Relaxed structures: Fm-3m Ag(111) on R-3m RbNdO2(10-14)

15 cells of Ag(111) on 4 of RbNdO2(10-14), with [13-4] along [4-40-1]; the film is strained by +3.4% and +0.7% in the plane and −1.4% along its normal. The learned potential PET-MAD placed the film on the substrate, for up to three pairs of terminations. DFT then relaxed up to 6 Å on each side of the interface, with the rest of the substrate held and the rest of the film rigid, and the same atoms of each slab alone.

The interface (Ag75Nd28O56Rb28), relaxed in r2SCAN+rVV10:
187
Lattice="7.2678 7.7528 0 -7.2678 7.7528 0 0 0 43.2" pbc="T T F"
Rb -3.629 5.156 7.143
Rb 0.005 5.156 7.143
Rb 3.639 5.157 7.143
Rb 0.005 12.909 7.143
O -5.453 7.481 7.369
O -1.819 7.481 7.369
O 1.815 7.481 7.369
O 5.449 7.481 7.369
Nd -0.002 1.206 7.492
Nd -3.636 8.959 7.492
Nd -0.002 8.959 7.492
Nd 3.631 8.959 7.492
O -1.818 2.878 7.685
O 1.816 2.878 7.685
O -1.818 10.631 7.685
O 1.816 10.631 7.685
O 0.001 1.465 9.841
O -3.633 9.218 9.841
O 0.001 9.218 9.841
O 3.635 9.218 9.841
Nd -1.82 3.103 10.07
Nd 1.814 3.103 10.07
Rb -5.447 6.901 10.124
Rb -1.813 6.901 10.124
Rb 1.82 6.901 10.124
Rb 5.454 6.902 10.124
Nd -1.82 10.856 10.07
Nd 1.814 10.856 10.07
O -3.634 4.665 10.351
O 0 4.665 10.351
O 3.633 4.665 10.351
O 0 12.418 10.351
O -1.817 3.244 12.592
O 1.817 3.244 12.592
O -1.817 10.997 12.592
O 1.817 10.997 12.592
Rb 0 0.94 12.828
Nd -3.634 4.816 12.828
Nd 0 4.816 12.828
Nd 3.634 4.816 12.828
Rb -3.634 8.693 12.828
Rb 0 8.693 12.828
Rb 3.634 8.693 12.828
Nd 0 12.569 12.828
O -5.451 6.388 13.064
O -1.817 6.388 13.064
O 1.817 6.388 13.064
O 5.451 6.388 13.064
O -3.634 4.948 15.238
O 0 4.948 15.238
O 3.634 4.948 15.238
O 0 12.701 15.238
Rb -1.817 2.643 15.474
Rb 1.817 2.643 15.474
Nd -5.451 6.519 15.474
Nd -1.817 6.519 15.474
Nd 1.817 6.519 15.474
Nd 5.451 6.519 15.474
Rb -1.817 10.396 15.474
Rb 1.817 10.396 15.474
O 0 0.338 15.71
O -3.634 8.091 15.71
O 0 8.091 15.71
O 3.634 8.091 15.71
O -5.451 6.651 17.884
O -1.817 6.651 17.884
O 1.817 6.651 17.884
O 5.451 6.651 17.884
Nd 0 0.47 18.12
Rb -3.634 4.346 18.12
Rb 0 4.346 18.12
Rb 3.634 4.346 18.12
Nd -3.634 8.223 18.12
Nd 0 8.223 18.12
Nd 3.634 8.223 18.12
Rb 0 12.099 18.12
O -1.817 2.042 18.356
O 1.817 2.042 18.356
O -1.817 9.794 18.356
O 1.817 9.794 18.356
O 0.004 0.586 20.532
O -3.64 8.341 20.53
O -0.003 8.345 20.522
O 3.636 8.344 20.523
Nd -1.814 2.144 20.775
Nd 1.815 2.15 20.777
Rb 1.814 6.049 20.756
Rb -5.451 6.059 20.828
Rb -1.813 6.063 20.822
Rb 5.444 6.064 20.825
Nd -1.821 9.895 20.775
Nd 1.817 9.887 20.772
O -0.013 3.75 21.047
O -3.622 11.505 21.05
O -0.001 11.518 21.076
O 3.63 11.514 21.071
O -1.807 2.271 23.102
O 1.813 2.289 23.122
O -1.829 10.019 23.097
O 1.815 9.995 23.095
Nd 0.013 3.874 23.373
Nd 3.61 3.859 23.375
O 1.822 5.355 23.431
Nd -0.003 11.537 23.395
Nd 3.64 11.551 23.392
Rb -0.009 0.008 23.502
Rb 0.019 7.723 23.52
Rb 3.608 7.729 23.515
Rb -3.616 7.757 23.505
O -1.87 5.328 23.732
O -1.773 13.068 23.777
O 1.807 13.057 23.755
Ag -1.31 13.129 26.119
Ag 1.75 13.123 26.095
Ag -2.504 5.373 26.172
Ag -1.185 2.744 26.413
Ag 1.723 2.753 26.378
Ag 3.117 5.362 26.437
Ag -2.64 10.498 26.436
Ag 0.312 5.361 26.46
Ag 0.271 10.504 26.5
Ag 3.172 10.503 26.486
Ag -6.994 7.975 26.592
Ag -4.103 7.974 26.587
Ag -1.195 7.977 26.563
Ag 1.724 7.965 26.557
Ag 4.638 7.978 26.571
Ag -4.101 6.182 28.642
Ag 0.274 13.925 28.63
Ag -2.623 3.723 28.68
Ag 0.273 3.678 28.716
Ag 3.167 3.684 28.715
Ag -1.213 6.237 28.718
Ag 4.659 6.227 28.704
Ag -1.2 11.48 28.683
Ag 1.725 11.475 28.698
Ag 1.725 6.262 28.764
Ag -5.546 8.869 28.791
Ag -2.636 8.877 28.791
Ag 0.267 8.878 28.795
Ag 3.175 8.88 28.794
Ag 6.079 8.877 28.791
Ag 0.268 2.022 31.02
Ag -4.093 4.606 31.02
Ag -1.186 4.606 31.02
Ag 1.721 4.606 31.02
Ag -5.546 7.19 31.02
Ag -2.639 7.19 31.02
Ag 0.268 7.19 31.02
Ag 3.175 7.19 31.02
Ag 6.082 7.19 31.02
Ag -4.093 9.775 31.02
Ag -1.186 9.775 31.02
Ag 1.721 9.775 31.02
Ag 4.628 9.775 31.02
Ag -2.639 12.359 31.02
Ag 0.268 12.359 31.02
Ag 0.269 0.294 33.341
Ag -1.185 2.878 33.341
Ag 1.722 2.878 33.341
Ag -2.638 5.462 33.341
Ag 0.269 5.462 33.341
Ag 3.176 5.462 33.341
Ag -4.092 8.046 33.341
Ag -1.185 8.046 33.341
Ag 1.722 8.046 33.341
Ag 4.629 8.046 33.341
Ag -2.638 10.631 33.341
Ag 0.269 10.631 33.341
Ag 3.176 10.631 33.341
Ag -1.185 13.215 33.341
Ag 1.722 13.215 33.341
Ag -2.638 3.743 35.663
Ag 0.269 3.743 35.663
Ag 3.176 3.743 35.663
Ag -4.092 6.328 35.663
Ag -1.185 6.328 35.663
Ag 1.722 6.328 35.663
Ag 4.63 6.328 35.663
Ag -5.545 8.912 35.663
Ag -2.638 8.912 35.663
Ag 0.269 8.912 35.663
Ag 3.176 8.912 35.663
Ag 6.083 8.912 35.663
Ag -1.185 11.496 35.663
Ag 1.723 11.496 35.663
Ag 0.269 14.081 35.663

The strained slab of Fm-3m Ag(111) alone (Ag75), relaxed in r2SCAN+rVV10:
75
Lattice="7.2678 7.7528 0 -7.2678 7.7528 0 0 0 22.4" pbc="T T F"
Ag -1.206 2.779 6.614
Ag 1.701 2.779 6.614
Ag -2.659 5.363 6.613
Ag 0.248 5.363 6.614
Ag 3.155 5.363 6.614
Ag -7.02 7.947 6.614
Ag -4.113 7.948 6.614
Ag -1.206 7.947 6.614
Ag 1.701 7.948 6.614
Ag 4.608 7.948 6.614
Ag -2.659 10.532 6.614
Ag 0.248 10.531 6.613
Ag 3.154 10.532 6.614
Ag -1.206 13.116 6.613
Ag 1.701 13.116 6.613
Ag -2.659 3.678 8.904
Ag 0.248 3.678 8.904
Ag 3.154 3.678 8.904
Ag -4.114 6.261 8.904
Ag -1.206 6.262 8.904
Ag 1.701 6.262 8.904
Ag 4.609 6.262 8.904
Ag -5.567 8.846 8.904
Ag -2.66 8.846 8.904
Ag 0.247 8.847 8.904
Ag 3.155 8.847 8.904
Ag 6.062 8.846 8.904
Ag -1.206 11.431 8.904
Ag 1.701 11.431 8.904
Ag 0.247 14.014 8.904
Ag 0.247 1.998 11.19
Ag -4.114 4.583 11.19
Ag -1.207 4.583 11.19
Ag 1.7 4.583 11.19
Ag -5.567 7.167 11.19
Ag -2.66 7.167 11.19
Ag 0.247 7.167 11.19
Ag 3.154 7.167 11.19
Ag 6.061 7.167 11.19
Ag -4.114 9.751 11.19
Ag -1.207 9.751 11.19
Ag 1.7 9.751 11.19
Ag 4.607 9.751 11.19
Ag -2.66 12.335 11.19
Ag 0.247 12.335 11.19
Ag 0.248 0.27 13.511
Ag -1.206 2.854 13.511
Ag 1.701 2.854 13.511
Ag -2.659 5.439 13.511
Ag 0.248 5.439 13.511
Ag 3.155 5.439 13.511
Ag -4.113 8.023 13.511
Ag -1.206 8.023 13.511
Ag 1.701 8.023 13.511
Ag 4.608 8.023 13.511
Ag -2.659 10.607 13.511
Ag 0.248 10.607 13.511
Ag 3.155 10.607 13.511
Ag -1.206 13.191 13.511
Ag 1.701 13.191 13.511
Ag -2.659 3.72 15.833
Ag 0.248 3.72 15.833
Ag 3.155 3.72 15.833
Ag -4.113 6.304 15.833
Ag -1.205 6.304 15.833
Ag 1.702 6.304 15.833
Ag 4.609 6.304 15.833
Ag -5.566 8.888 15.833
Ag -2.659 8.888 15.833
Ag 0.248 8.888 15.833
Ag 3.155 8.888 15.833
Ag 6.062 8.888 15.833
Ag -1.206 11.473 15.833
Ag 1.702 11.473 15.833
Ag 0.248 14.057 15.833
